Relaxed structures: amorphous SiO2/HfO2 with an oxide layer of 75% Al and 25% Ra

Each slab has the added oxide between SiO2 below and HfO2 above. Learned potentials melted, quenched and relaxed it. DFT then relaxed only its middle, for up to 12 steps.

A slab (Al6Hf24O107Ra2Si24), relaxed in r2SCAN:
163
Lattice="10.5 0 0 0 10.5 0 0 0 29" pbc="T T F"
O 2.121 7.28 5.244
O 0.8 4.905 5.26
O 3.674 9.359 5.549
O 0.813 2.128 5.605
O 10.127 7.461 5.615
O 4.831 1.484 5.653
O 3.021 3.514 5.72
Si 0.868 6.426 5.827
O 6.137 9.443 5.884
Si 1.425 3.586 6.008
O 0.05 10.174 6.018
Si 4.831 10.38 6.127
Si 3.241 7.932 6.215
Si 4.372 2.923 6.409
O 5.405 4.219 6.393
O 4.287 6.705 6.4
O 6.742 6.724 6.636
Si 9.913 8.779 6.568
Si 0.687 0.964 6.755
O 8.355 8.876 6.798
Si 6.857 8.357 6.88
Si 5.452 5.758 7.007
O 1.055 6.288 7.446
O 2.126 0.716 7.497
O 1.073 3.748 7.583
O 2.691 8.242 7.733
O 4.603 10.493 7.72
O 10.264 1.556 7.979
O 4.023 2.496 7.952
O 0.096 8.623 8.03
Si 3.498 0.993 8.35
Si 1.317 7.613 8.336
O 6.269 8.581 8.366
O 5.309 5.519 8.613
Si 0.381 2.865 8.738
O 9.986 3.911 9.59
O 3.566 0.856 9.938
O 1.159 2.039 9.941
O 1.347 7.262 9.897
Si 6.391 8.747 9.958
Si 5.75 5.864 10.135
O 7.995 8.812 10.271
O 7.343 5.611 10.352
O 5.56 7.447 10.521
O 5.796 10.125 10.552
O 9.946 0.114 10.807
Si 4.736 0.732 11.063
Si 0.397 1.369 11.229
Si 10.355 3.993 11.188
O 4.985 4.838 11.184
O 5.444 2.169 11.345
Si 9.057 9.387 11.342
Si 1.225 7.823 11.409
O 2.039 9.207 11.441
O 1.392 4.3 11.508
O 9.944 2.543 11.827
O 10.105 8.108 11.768
O 9.481 5.156 11.871
Si 7.884 5.384 11.879
Si 5.609 3.602 12.104
O 3.991 0.208 12.391
O 1.446 1.003 12.388
O 7.165 4.001 12.354
O 1.816 6.845 12.496
Si 2.461 10.254 12.611
Al 1.927 5.197 12.848
O 7.633 6.653 12.821
O 8.383 9.504 12.794
Al 8.732 7.878 13.358
O 4.923 3.555 13.567
O 2.208 9.602 14.041
O 2.094 4.648 14.397
O 9.176 7.603 14.948
Si 5.189 2.818 15.015
O 4.713 1.263 15.093
O 6.711 2.656 15.556
Si 2.141 9.965 15.634
O 2.072 1.071 15.809
Ra 9.632 1.594 15.828
O 1.253 6.918 15.823
Al 1.359 5.101 15.878
Al 10.356 7.973 16.136
O 4.169 3.459 16.172
O 0.662 9.544 16.199
O 0.217 3.951 16.422
O 3.256 9.016 16.366
O 7.694 10.198 16.461
Ra 6.813 6.828 16.643
Hf 6.082 0.837 16.659
Al 3.227 2 16.708
Al 2.713 7.193 16.889
O 4.285 6.463 17.096
O 2.102 5.367 17.523
O 4.273 0.941 17.638
O 9.663 8.133 17.743
O 5.84 9.478 17.945
O 6.085 4.683 18.02
O 2.431 2.921 18.076
Hf 4.061 4.657 18.196
O 6.695 1.865 18.252
O 9.2 5.342 18.267
O 2.19 8.033 18.347
O 9.518 0.215 18.412
O 9.365 2.796 18.393
Hf 0.528 4.051 18.494
Hf 7.817 9.511 18.506
Hf 3.9 9.51 18.553
O 2.149 0.159 18.656
Hf 0.558 9.368 18.776
Hf 7.72 3.949 18.852
O 7.742 7.733 19.288
O 4.382 2.893 19.685
Hf 2.644 1.773 19.841
Hf 9.277 6.586 19.871
Hf 9.461 1.479 20.035
O 0.761 2.509 19.956
O 3.593 5.458 19.952
O 4.008 8.204 20.019
Hf 5.913 1.678 20.146
O 0.458 7.83 20.11
O 7.573 0.041 20.247
O 0.585 5.268 20.176
O 4.214 0.336 20.29
Hf 2.437 7.108 20.253
O 7.692 2.584 20.394
O 7.805 5.21 20.381
O 0.395 10.47 20.455
O 2.358 3.499 21.956
O 5.855 3.501 21.958
O 9.357 3.495 21.96
O 2.357 8.747 21.972
O 5.856 8.748 21.973
O 9.356 8.744 21.971
O 2.358 0.773 22.16
O 5.86 0.773 22.162
O 9.358 0.768 22.165
O 2.357 6.025 22.157
O 5.862 6.025 22.162
O 9.359 6.023 22.158
Hf 0.608 4.91 22.442
Hf 4.108 4.913 22.442
Hf 7.61 4.911 22.446
Hf 0.609 10.159 22.456
Hf 4.108 10.16 22.456
Hf 7.607 10.158 22.458
Hf 2.359 2.249 23.542
Hf 5.858 2.249 23.543
Hf 9.359 2.244 23.544
Hf 2.358 7.492 23.552
Hf 5.86 7.494 23.553
Hf 9.36 7.491 23.552
O 0.611 3.539 23.913
O 4.104 3.541 23.913
O 7.604 3.538 23.915
O 0.608 8.786 23.928
O 4.107 8.786 23.928
O 7.603 8.785 23.929
O 0.609 1.101 23.974
O 4.109 1.102 23.973
O 7.608 1.1 23.978
O 0.608 6.345 23.973
O 4.108 6.346 23.972
O 7.613 6.345 23.976

A slab (Al6Hf24O107Ra2Si24), relaxed in r2SCAN:
163
Lattice="10.5 0 0 0 10.5 0 0 0 29" pbc="T T F"
O 8.537 1.519 5.33
O 7.318 6.586 5.432
O 7.627 9.33 5.366
O 8.149 4.062 5.605
O 9.685 7.836 5.562
O 0.241 3.421 5.673
O 1.026 5.926 5.836
Si 9.214 2.897 5.989
O 5.529 4.662 5.977
Si 8.112 7.9 5.996
Si 7.677 0.293 6.061
O 2.837 4.144 6.224
Si 7.079 5.138 6.167
Si 0.442 7.311 6.415
O 6.146 0.677 6.494
Si 1.261 4.443 6.474
O 1.574 8.473 6.681
Si 4.309 4.074 6.903
O 4.557 2.524 7.215
O 8.451 0.153 7.479
O 9.367 2.627 7.587
O 7.882 7.853 7.617
Si 5.653 1.527 7.814
O 7.405 5.312 7.758
O 10.353 6.924 7.866
O 3.285 7.091 7.979
O 0.984 4.418 8.094
Si 2.449 8.462 8.064
Si 8.473 1.536 8.347
O 4.376 4.827 8.337
O 7.002 2.208 8.417
O 3.362 9.729 8.412
Si 7.291 6.694 8.607
O 5.745 7.101 8.755
Si 4.351 6.326 8.913
O 5.2 0.683 9.03
O 1.401 8.387 9.323
Si 0.013 7.56 9.362
Si 1.114 4.767 9.639
Si 3.846 0.156 9.67
O 8.939 0.839 9.738
O 9.342 8.582 9.822
O 2.735 1.313 9.869
O 8.077 6.365 9.969
O 0.439 6.1 10.163
O 3.763 6.356 10.427
O 1.808 3.709 10.547
Si 8.717 9.928 10.572
O 4.508 10.143 11.055
Si 2.273 2.181 11.176
O 7.686 4.071 11.242
O 7.173 9.841 11.153
O 6.405 1.818 11.429
Si 7.589 5.679 11.397
O 6.058 6.141 11.481
Si 5.899 0.286 11.74
O 0.878 1.597 11.665
O 9.716 10.026 11.821
Si 4.506 6.128 11.905
O 8.908 1.98 12.208
Si 7.499 2.769 12.213
O 3.381 2.144 12.285
Si 10.116 0.972 12.428
O 4.05 4.747 12.523
O 8.435 6.212 12.633
O 4.259 7.292 13.017
O 5.495 0.392 13.307
O 7.242 3.136 13.745
Al 4.073 1.441 13.765
O 10.377 0.635 13.95
Al 3.473 4.53 14.143
O 1.734 4.778 14.16
O 2.856 0.347 14.42
Hf 8.13 6.091 14.619
Si 4.768 7.25 14.598
O 6.403 7.312 14.658
O 3.9 2.939 14.844
Al 1.243 0.871 14.929
O 9.598 4.309 14.935
Si 0.714 4.168 15.246
O 4.384 5.717 15.194
Ra 7.888 9.818 15.184
O 1.357 2.588 15.43
O 9.131 7.429 15.421
O 4.066 8.443 15.428
Hf 7.911 2.975 15.723
O 7.016 4.857 15.823
O 6.555 1.553 15.893
Al 3.229 9.92 16.136
O 9.336 1.749 16.305
O 1.345 10.4 16.365
Al 3.023 2.493 16.464
O 3.928 0.97 16.65
O 1.006 4.87 16.671
Hf 5.533 4.914 17.191
Ra 0.522 7.897 17.228
O 6.1 9.791 17.292
Hf 5.72 1.236 17.638
O 4.226 3.312 17.611
O 6.896 3.248 17.844
O 4.104 6.363 17.849
O 3.528 9.204 17.813
O 9.279 9.986 17.796
Hf 0.072 1.177 17.911
O 1.903 2.403 17.932
O 6.634 6.277 18.101
Hf 5.407 8.104 18.133
Al 0.345 4.574 18.258
O 9.843 3.149 18.515
O 9.713 5.898 18.489
O 1.304 0.075 19.007
O 7.026 1.004 19.243
O 1.807 4.707 19.311
O 7.053 8.335 19.305
Hf 3.16 2.979 19.423
Hf 8.107 2.78 19.529
Hf 8.366 9.845 19.518
Hf 3.11 6.276 19.602
Hf 8.177 6.503 19.553
O 1.939 7.834 19.552
Hf 2.806 9.654 19.624
O 4.076 1.149 19.723
O 9.524 1.121 19.893
O 4.393 4.55 19.923
O 4.494 8.04 19.927
O 9.475 8.125 19.974
O 8.059 4.612 20.198
O 1.004 2.829 21.526
O 6.252 2.834 21.505
O 1.003 6.334 21.529
O 6.25 6.338 21.508
O 1.004 9.836 21.527
O 6.249 9.845 21.504
O 3.723 2.837 21.709
O 8.977 2.831 21.713
O 3.72 6.338 21.705
O 8.977 6.335 21.716
O 3.721 9.838 21.707
O 8.977 9.834 21.711
Hf 4.84 1.088 21.988
Hf 10.095 1.083 22.008
Hf 4.839 4.588 21.989
Hf 10.092 4.583 22.01
Hf 4.838 8.089 21.986
Hf 10.093 8.086 22.01
Hf 2.259 2.834 23.108
Hf 7.5 2.832 23.094
Hf 2.259 6.335 23.108
Hf 7.5 6.336 23.095
Hf 2.259 9.835 23.109
Hf 7.5 9.836 23.092
O 0.964 1.087 23.485
O 3.408 1.084 23.525
O 6.208 1.092 23.464
O 8.65 1.082 23.527
O 0.962 4.585 23.485
O 3.406 4.587 23.523
O 6.207 4.59 23.462
O 8.646 4.582 23.526
O 0.963 8.087 23.485
O 3.408 8.085 23.524
O 6.208 8.095 23.458
O 8.648 8.086 23.528

A slab (Al6Hf24O107Ra2Si24), relaxed in r2SCAN:
163
Lattice="10.5 0 0 0 10.5 0 0 0 29" pbc="T T F"
O 0.289 7.352 5.352
O 8.168 8.371 5.351
O 7.539 0.433 5.511
O 5.524 9.154 5.482
O 8.546 5.795 5.56
O 2.95 8.216 5.557
O 7.878 3.098 5.886
Si 9.219 7.242 5.885
Si 7.068 9.426 5.952
O 3.415 0.221 6.213
Si 4.06 9.236 6.212
O 9.895 1.526 6.279
O 10.325 4.081 6.257
Si 1.636 7.568 6.278
Si 8.265 1.59 6.388
O 1.94 2.366 6.406
Si 8.732 4.411 6.379
Si 0.412 2.685 6.822
O 2.099 6.208 7.051
Si 2.875 1.327 7.256
O 9.375 7.399 7.502
O 1.203 8.597 7.468
O 7.112 9.356 7.584
O 4.313 8.902 7.763
O 4.19 2.051 7.902
O 8.316 4.594 7.922
O 7.849 1.303 7.966
O 9.588 9.929 8.216
Si 10.303 8.498 8.266
O 1.874 0.763 8.446
O 0.317 2.795 8.451
O 5.764 4.244 8.451
O 3.12 4.274 8.476
Si 2.657 5.803 8.526
Si 8.041 10.284 8.552
Si 4.426 3.384 8.805
O 3.954 6.67 8.982
Si 7.199 4.668 9.1
Si 4.309 8.225 9.247
Si 0.895 1.647 9.453
O 1.436 5.902 9.578
O 7.322 6.223 9.61
O 0.105 8.179 9.793
O 5.767 8.581 9.846
O 10.132 0.919 10.143
O 7.77 10.265 10.17
O 4.443 2.864 10.303
O 7.405 3.882 10.531
O 3.307 8.565 10.475
Si 0.574 6.831 10.557
O 1.717 2.223 10.709
O 9.67 6.176 10.988
Si 8.105 6.59 10.981
Si 6.7 9.19 10.992
Si 9.192 0.441 11.348
O 7.823 8.113 11.375
Si 4.393 3.304 11.847
O 1.432 7.223 11.862
O 8.319 1.565 12.009
Si 6.915 4.392 12.045
O 5.306 4.633 11.992
Si 2.689 8.288 11.972
O 5.997 9.956 12.155
Si 1.655 2.717 12.254
O 7.541 5.858 12.292
O 2.025 9.728 12.283
O 9.658 9.812 12.281
O 2.937 3.704 12.384
O 4.939 2.096 12.688
O 0.378 3.554 12.67
O 3.584 7.822 13.233
Al 5.412 0.604 13.325
O 1.782 1.49 13.342
O 7.25 3.594 13.356
Al 8.001 2.077 13.618
Si 2.278 0.001 13.675
O 3.904 10.421 13.965
Ra 9.747 8.01 14.064
O 6.715 1.124 14.441
Al 0.163 3.682 14.387
O 9.375 2.417 14.699
O 9.924 5.249 14.768
O 1.689 9.572 14.902
Hf 3.938 8.53 15.148
O 7.484 9.17 15.137
O 1.52 3.333 15.48
O 5.356 7.29 15.632
Al 6.827 0.148 15.985
Ra 5.033 4.534 15.951
Al 6.831 8.024 16.234
O 5.078 9.997 16.16
Al 8.759 2.432 16.357
O 7.616 3.751 16.411
Hf 9.014 5.196 16.468
O 7.829 6.67 16.526
O 2.621 0.727 16.601
O 8.44 0.759 16.603
O 2.817 7.843 16.705
Hf 1.518 2.358 17.167
Hf 1.654 9.504 17.216
O 6.179 1.55 17.32
O 10.043 3.239 17.253
O 10.23 8.598 17.27
O 7.072 9.242 17.629
Hf 4.364 0.671 17.694
O 3.545 2.693 17.751
O 10.408 5.699 17.82
O 0.405 0.622 17.859
Hf 9.155 10.109 18.065
O 3.835 5.584 18.354
O 3.396 9.606 18.429
Hf 3.24 7.498 18.939
O 1.48 3.262 19.094
Hf 10.316 7.329 19.095
O 1.431 8.509 19.106
Hf 6.826 2.233 19.188
O 8.445 3.301 19.271
Hf 3.437 3.964 19.338
Hf 10.156 4.22 19.271
O 5.201 7.784 19.364
O 8.717 8.579 19.472
O 5.46 0.432 19.622
O 8.253 0.627 19.606
O 5.327 3.494 19.568
Hf 6.695 9.004 19.6
O 8.996 5.863 19.795
O 1.598 6.032 19.756
O 3.408 2.098 21.315
O 6.904 2.095 21.314
O 10.408 2.093 21.314
O 3.401 7.346 21.31
O 6.907 7.344 21.312
O 10.41 7.343 21.312
O 3.406 4.82 21.505
O 6.908 4.818 21.505
O 10.407 4.815 21.501
O 3.408 10.072 21.506
O 6.907 10.068 21.504
O 10.407 10.067 21.503
Hf 1.658 0.688 21.797
Hf 5.158 0.689 21.798
Hf 8.658 0.686 21.796
Hf 1.656 5.938 21.794
Hf 5.157 5.936 21.793
Hf 8.659 5.935 21.794
Hf 3.406 3.352 22.898
Hf 6.907 3.35 22.897
Hf 10.407 3.351 22.896
Hf 3.405 8.6 22.894
Hf 6.906 8.601 22.893
Hf 10.407 8.6 22.895
O 1.657 2.06 23.269
O 5.158 2.061 23.27
O 8.656 2.059 23.266
O 1.655 4.502 23.323
O 5.156 4.502 23.323
O 8.658 4.501 23.324
O 1.656 7.309 23.268
O 5.153 7.31 23.261
O 8.659 7.309 23.264
O 1.656 9.751 23.324
O 5.157 9.751 23.323
O 8.656 9.75 23.323

A slab (Al6Hf24O107Ra2Si24), relaxed in r2SCAN:
163
Lattice="10.5 0 0 0 10.5 0 0 0 29" pbc="T T F"
O 8.62 4.161 5.381
O 0.747 5.16 5.539
O 5.714 4.137 5.573
O 2.702 7.331 5.666
O 5.277 7.773 5.853
O 3.892 2.138 6.001
O 7.341 6.293 5.99
Si 7.195 4.681 6.051
Si 10.064 4.243 6.2
O 3.81 9.864 6.178
O 3.202 4.806 6.289
Si 2.022 5.938 6.256
Si 4.367 3.67 6.423
Si 3.845 8.242 6.42
O 0.061 2.708 6.55
O 7.486 8.92 6.639
Si 6.628 7.547 6.706
O 9.301 0.423 6.819
Si 3.911 0.792 6.959
Si 8.727 9.537 7.47
O 7.202 4.192 7.589
O 1.394 6.51 7.638
O 9.757 8.275 7.552
Si 9.943 1.676 7.674
O 9.688 4.899 7.652
O 2.667 0.768 7.969
O 5.21 1.019 7.955
O 4.679 3.568 8.013
O 3.847 7.892 8.024
O 6.277 7.185 8.273
Si 0.535 7.675 8.359
Si 8.517 4.153 8.509
O 8.979 2.593 8.625
O 1.433 8.998 8.602
O 0.371 0.977 8.805
Si 5.148 2.332 8.941
O 8.257 10.079 8.92
Si 1.675 0.043 9.006
Si 4.896 7.31 9.131
O 10.433 7.205 9.757
O 8.305 4.782 9.97
O 4.96 8.649 10.002
O 4.572 6.093 10.158
O 2.479 0.263 10.372
O 4.815 2.137 10.424
Si 8.21 10.061 10.555
O 7.652 1.033 10.992
O 0.189 5.102 11.183
O 7.192 8.997 11.181
Si 9.219 4.484 11.306
Si 0.291 6.754 11.255
O 9.613 9.809 11.318
Al 3.759 0.897 11.371
O 9.376 2.909 11.437
Si 5.606 8.902 11.452
O 1.805 7.204 11.624
Si 4.859 6.04 11.797
O 5.89 4.827 12.012
O 4.865 10.186 12.017
Si 8.334 1.915 12.161
O 5.435 7.489 12.273
O 9.771 7.125 12.401
O 3.226 1.779 12.747
O 8.412 5.005 12.667
O 3.581 5.771 12.782
O 1.16 10.282 12.767
Si 10.07 10.147 12.878
O 7.219 2.751 12.982
Si 2.388 6.856 13.11
O 9.239 1.065 13.183
Si 6.936 4.347 13.164
O 3.117 8.201 13.714
Al 9.745 6.081 13.877
Al 2.283 9.786 13.93
O 1.195 6.451 14.101
O 9.687 9.35 14.199
Si 3.519 1.744 14.318
O 3.797 0.061 14.642
O 6.526 4.821 14.607
O 4.633 2.79 14.775
O 10.213 4.604 14.776
O 8.836 7.047 15.029
O 2.23 1.77 15.309
Hf 4.556 8.529 15.341
O 6.398 8.923 15.296
O 1.516 9.561 15.465
Hf 4.658 4.596 15.669
O 2.779 4.958 15.764
Al 1.061 5.245 15.782
Ra 9.67 2.279 15.886
O 5.141 6.672 15.896
Hf 10.27 8.516 15.943
Hf 7.242 7.352 16.237
O 0.364 6.715 16.59
Hf 2.583 0.306 16.776
O 3.828 9.127 17.019
O 8.652 8.733 17.071
O 0.513 4.25 17.38
O 7.841 5.604 17.422
O 5.104 4.06 17.525
O 1.218 1.544 17.654
O 0.815 9.472 17.819
O 4.237 1.145 17.959
O 7.811 3.126 18.101
O 6.561 7.736 18.117
Al 6.716 4.482 18.248
Hf 9.77 5.774 18.177
O 7.474 0.388 18.41
Al 5.661 0.437 18.769
O 1.251 6.464 18.961
Ra 4.159 7.13 19.093
Hf 7.82 8.894 19.082
Hf 1.009 3.489 19.231
O 9.285 7.384 19.275
Hf 0.898 0.533 19.357
Hf 4.217 2.939 19.385
Hf 0.669 8.175 19.46
Hf 7.97 1.998 19.628
O 9.985 1.987 19.565
O 2.77 4.425 19.742
O 5.888 1.848 19.83
O 2.392 1.962 19.773
O 5.929 4.585 19.821
O 9.818 4.582 19.788
O 2.266 9.587 19.889
O 5.96 9.583 19.862
O 9.681 9.845 19.899
O 0.811 3.19 21.49
O 4.31 3.195 21.488
O 7.818 3.19 21.49
O 0.815 8.439 21.498
O 4.314 8.443 21.495
O 7.823 8.438 21.499
O 0.81 0.467 21.693
O 4.312 0.469 21.687
O 7.815 0.465 21.692
O 0.813 5.717 21.691
O 4.314 5.721 21.683
O 7.815 5.718 21.687
Hf 2.564 4.607 21.971
Hf 6.063 4.608 21.971
Hf 9.564 4.605 21.976
Hf 2.561 9.855 21.98
Hf 6.062 9.856 21.98
Hf 9.564 9.853 21.984
Hf 0.811 1.944 23.078
Hf 4.311 1.945 23.072
Hf 7.812 1.942 23.076
Hf 0.814 7.19 23.082
Hf 4.316 7.191 23.078
Hf 7.817 7.189 23.081
O 2.561 3.24 23.446
O 6.06 3.238 23.442
O 2.562 0.799 23.502
O 6.06 0.798 23.5
O 9.561 0.796 23.506
O 9.562 3.238 23.451
O 2.567 6.044 23.499
O 6.064 6.045 23.498
O 9.563 6.043 23.503
O 2.563 8.487 23.454
O 6.065 8.487 23.451
O 9.567 8.485 23.46

A slab (Al6Hf24O107Ra2Si24), relaxed in r2SCAN:
163
Lattice="10.5 0 0 0 10.5 0 0 0 29" pbc="T T F"
O 6.755 5.609 5.408
O 3.919 6.022 5.398
O 9.316 6.219 5.415
O 10.026 8.776 5.414
O 8.464 3.611 5.582
O 1.366 6.71 5.58
O 8.96 0.891 5.797
Si 8.218 5.173 5.981
Si 10.4 7.28 5.982
O 2.693 2.35 6.095
O 5.055 3.831 6.149
Si 5.292 5.45 6.081
O 0.951 0.298 6.262
Si 9.948 10.167 6.265
Si 2.692 6.386 6.432
Si 8.991 2.382 6.501
O 4.995 1.237 6.789
Si 4.161 2.634 6.766
O 0.071 2.704 6.774
Si 1.38 1.749 6.86
O 3.12 7.67 7.326
O 5.401 6.365 7.448
O 5.299 9.043 7.4
O 2.547 5.173 7.525
O 8.339 5.241 7.6
O 10.437 7.407 7.613
O 9.418 9.768 7.763
Si 5.199 0.071 7.915
O 8.08 2.36 7.855
Si 4.609 7.704 7.983
O 3.86 3.095 8.289
O 1.715 1.569 8.424
O 6.625 0.3 8.623
Si 9.597 8.398 8.613
O 3.906 0.121 8.894
Si 3.162 4.442 8.853
O 8.208 7.57 8.882
Si 8.342 5.941 9.041
Si 7.445 1.578 9.145
O 4.415 5.223 9.538
Si 2.791 1.064 9.574
O 4.441 7.883 9.558
O 7.016 5.427 9.847
O 6.257 2.364 9.947
O 10.469 8.635 9.932
O 2.057 4.333 10.028
O 9.556 5.611 10.03
O 8.618 1.211 10.173
O 3.58 2.174 10.482
Si 5.632 5.293 10.62
O 2.097 0.088 10.677
Si 5.074 2.507 11.044
Si 4.051 7.44 11.046
O 2.741 6.529 11.263
Si 2.074 5.054 11.508
Si 10.35 8.727 11.55
O 5.389 4.014 11.567
O 5.351 6.607 11.584
Si 9.625 5.831 11.658
Si 8.77 0.908 11.776
O 3.85 8.807 11.897
O 9.749 10.137 11.938
O 0.579 5.262 12.021
O 9.52 7.42 12.018
Si 2.509 9.758 12.006
O 1.297 8.74 12.298
O 7.389 0.465 12.431
O 5.051 1.628 12.379
O 9.38 2.193 12.537
O 8.549 4.999 12.497
O 2.781 4.234 12.689
O 2.87 0.268 13.218
Si 4.251 1.004 13.633
Hf 8.986 3.608 13.866
Al 6.974 0.865 14.057
Al 3.451 3.987 14.239
O 5.366 0.09 14.321
O 7.133 2.626 14.317
O 3.858 2.254 14.616
O 4.866 4.952 14.577
Ra 5.398 7.806 14.648
O 10.396 5.242 14.771
O 7.987 0.186 15.249
O 10.436 2.678 15.181
O 8.196 7.551 15.262
O 8.037 4.637 15.414
Hf 6.164 3.954 15.651
Al 0.809 4.125 15.75
O 10.479 10.064 15.727
O 2.534 3.95 15.777
O 2.743 8.662 15.86
Al 0.195 1.236 16.14
Hf 9.16 6.084 16.206
Al 1.067 8.825 16.286
Hf 8.47 9.201 16.318
Al 3.474 2.279 16.559
O 1.877 1.363 16.754
O 5.121 2.961 16.946
O 10.255 7.776 16.9
O 6.536 8.83 16.906
O 4.424 0.691 17.055
O 6.264 5.346 17.22
O 0.238 4.775 17.265
Hf 3.426 9.571 17.617
O 10.068 1.568 17.773
O 1.451 9.194 18.002
O 8.694 6.055 18.305
O 4.446 8.092 18.321
O 7.126 1.549 18.39
O 3.198 2.757 18.421
O 8.53 9.224 18.522
Hf 5.077 1.654 18.821
Ra 3.503 5.445 18.795
Hf 6.35 8.612 18.833
Hf 1.619 1.54 18.853
Hf 6.995 4.997 18.978
Hf 10.356 8.628 19.081
O 3.139 0.326 19.232
Hf 10.186 4.971 19.153
Hf 8.787 1.647 19.256
O 8.586 3.654 19.347
O 5.752 3.513 19.648
O 0.595 6.774 19.634
O 0.274 0.028 19.746
O 0.78 3.311 19.668
O 6.265 6.739 19.68
O 5.832 10.328 19.656
O 4.524 1.62 21.305
O 9.774 1.625 21.302
O 4.527 5.12 21.305
O 9.777 5.126 21.304
O 4.529 8.626 21.308
O 9.781 8.618 21.305
O 1.798 1.619 21.498
O 7.048 1.621 21.501
O 1.802 5.12 21.5
O 7.052 5.121 21.499
O 1.807 8.62 21.499
O 7.054 8.619 21.5
Hf 0.684 3.37 21.785
Hf 5.934 3.371 21.788
Hf 0.686 6.871 21.789
Hf 5.938 6.87 21.789
Hf 0.687 10.368 21.785
Hf 5.935 10.369 21.79
Hf 3.27 1.619 22.887
Hf 8.519 1.621 22.886
Hf 3.27 5.118 22.889
Hf 8.521 5.121 22.888
Hf 3.273 8.619 22.89
Hf 8.524 8.619 22.889
O 2.121 3.368 23.315
O 4.561 3.37 23.257
O 7.371 3.372 23.316
O 9.811 3.373 23.255
O 2.123 6.87 23.318
O 4.564 6.868 23.258
O 7.374 6.87 23.318
O 9.815 6.87 23.26
O 2.122 10.368 23.314
O 4.564 10.371 23.262
O 7.373 10.369 23.315
O 9.813 10.372 23.253

A slab (Al6Hf24O107Ra2Si24), relaxed in r2SCAN:
163
Lattice="10.5 0 0 0 10.5 0 0 0 29" pbc="T T F"
O 10.09 9.16 5.334
O 9.346 1.275 5.418
O 10.116 6.56 5.403
O 9.196 4.045 5.55
O 2.081 8.043 5.643
Si 0.441 7.893 5.915
O 7.469 5.895 6.084
Si 9.2 10.285 6.11
Si 9.087 5.543 6.195
O 4.703 9.292 6.234
O 7.614 9.796 6.206
Si 9.341 2.633 6.339
O 5.853 1.203 6.4
O 4.55 5.86 6.391
Si 3.198 8.731 6.715
Si 6.062 10.117 6.745
O 5.995 3.833 6.861
Si 6.083 5.442 6.857
O 0.166 2.857 7.241
Si 6.465 2.39 7.343
O 8.076 2.392 7.319
O 2.293 9.936 7.31
O 10.027 10.475 7.515
Si 3.392 6.002 7.592
O 0.282 7.858 7.557
O 1.754 5.787 7.658
O 9.614 5.577 7.771
O 3.493 7.612 7.868
Si 1.002 10.329 8.209
O 6.267 6.156 8.3
Si 0.398 6.431 8.367
O 6.15 9.936 8.362
O 3.85 4.76 8.561
O 1.461 1.271 8.791
Si 0.568 2.601 8.783
O 6.029 2.026 8.861
O 1.479 3.769 9.415
Si 6.262 0.559 9.529
O 9.636 2.473 9.522
O 0.887 9.56 9.67
Si 3.059 3.966 9.772
Si 6.659 6.183 9.882
O 0.279 6.604 9.94
O 3.663 2.509 10.066
O 8.108 6.918 10.14
O 7.766 0.528 10.162
O 5.017 0.295 10.532
O 6.832 4.68 10.514
Si 8.921 1.574 10.658
O 5.501 6.974 10.708
Si 9.474 6.442 10.902
Si 3.851 1.287 11.102
O 3.186 4.873 11.073
Si 0.967 10.324 11.114
O 10.206 0.845 11.318
O 9.335 4.877 11.279
O 2.428 0.524 11.364
O 8.14 2.586 11.651
Si 7.909 4.183 11.651
Si 4.909 7.232 12.209
O 3.266 7.064 12.347
O 9.74 7.203 12.284
O 0.722 9.351 12.377
O 4.425 1.853 12.481
Si 3.291 5.39 12.592
O 5.674 8.432 12.895
O 4.977 5.668 12.96
O 7.513 4.682 13.117
Si 9.96 8.606 13.118
O 8.536 9.34 13.074
O 2.634 4.326 13.547
Al 6.867 9.515 13.6
O 6.567 0.797 13.76
Si 5.25 1.771 13.878
Al 6.114 4.96 14.146
O 5.524 3.325 14.387
O 0.049 8.215 14.564
Ra 1.573 0.788 14.962
O 4.238 1.288 15.036
Ra 9.364 5.627 14.964
O 1.558 6.033 14.958
Al 1.933 4.391 15.258
O 6.604 6.192 15.282
O 6.928 9.269 15.342
Al 1.521 7.645 15.423
O 0.434 3.468 15.646
O 2.795 8.801 15.578
O 9.7 10.494 15.758
Hf 7.891 0.578 16.011
O 3.224 3.612 16.139
Al 4.663 2.568 16.234
O 6.376 2.084 16.441
Hf 6.551 7.726 16.613
O 8.603 7.406 17.026
O 4.635 7.205 17.105
O 1.064 7.538 17.163
O 8.668 2.114 17.335
O 5.311 4.571 17.419
O 8.577 4.703 17.505
Hf 3.282 8.775 17.54
O 4.95 9.838 17.517
O 1.352 10.027 17.517
O 1.486 4.847 17.619
Hf 9.996 8.908 17.587
O 8.104 9.983 17.637
Hf 10.358 3.44 17.83
Hf 6.937 3.499 17.879
Al 2.949 3.61 17.949
O 4.231 2.221 17.99
O 1.67 2.364 18.025
O 6.652 7.161 18.642
Hf 4.901 6.006 18.833
Hf 5.076 0.647 19.026
Hf 8.447 6.201 18.957
Hf 1.315 6.302 18.97
O 3.091 7.306 19.046
Hf 1.287 0.753 19.09
Hf 8.373 0.873 19.131
O 6.716 2.067 19.232
O 10.071 7.43 19.157
O 10.119 2.036 19.336
O 3.305 4.644 19.402
O 10.091 10.009 19.401
O 3.169 10.271 19.443
O 6.779 4.812 19.52
O 10.197 4.841 19.461
O 6.707 10.099 19.638
O 1.43 0.727 21.154
O 4.941 0.722 21.158
O 8.441 0.726 21.156
O 1.425 5.975 21.151
O 4.941 5.972 21.153
O 8.429 5.977 21.154
O 4.933 3.446 21.342
O 1.43 3.451 21.345
O 8.431 3.45 21.346
O 1.436 8.701 21.34
O 4.938 8.698 21.346
O 8.437 8.7 21.351
Hf 3.182 4.565 21.632
Hf 6.682 4.569 21.637
Hf 10.18 4.569 21.635
Hf 3.187 9.817 21.637
Hf 6.689 9.817 21.64
Hf 10.186 9.821 21.638
Hf 1.431 1.984 22.736
Hf 4.934 1.984 22.737
Hf 8.434 1.984 22.737
Hf 1.433 7.235 22.731
Hf 4.936 7.231 22.734
Hf 8.435 7.232 22.738
O 3.184 0.692 23.105
O 6.69 0.694 23.109
O 10.187 0.693 23.111
O 3.183 5.942 23.096
O 6.684 5.942 23.11
O 10.18 5.943 23.106
O 3.183 3.133 23.162
O 6.679 3.135 23.166
O 10.181 3.136 23.164
O 3.184 8.382 23.162
O 6.684 8.383 23.168
O 10.189 8.384 23.164
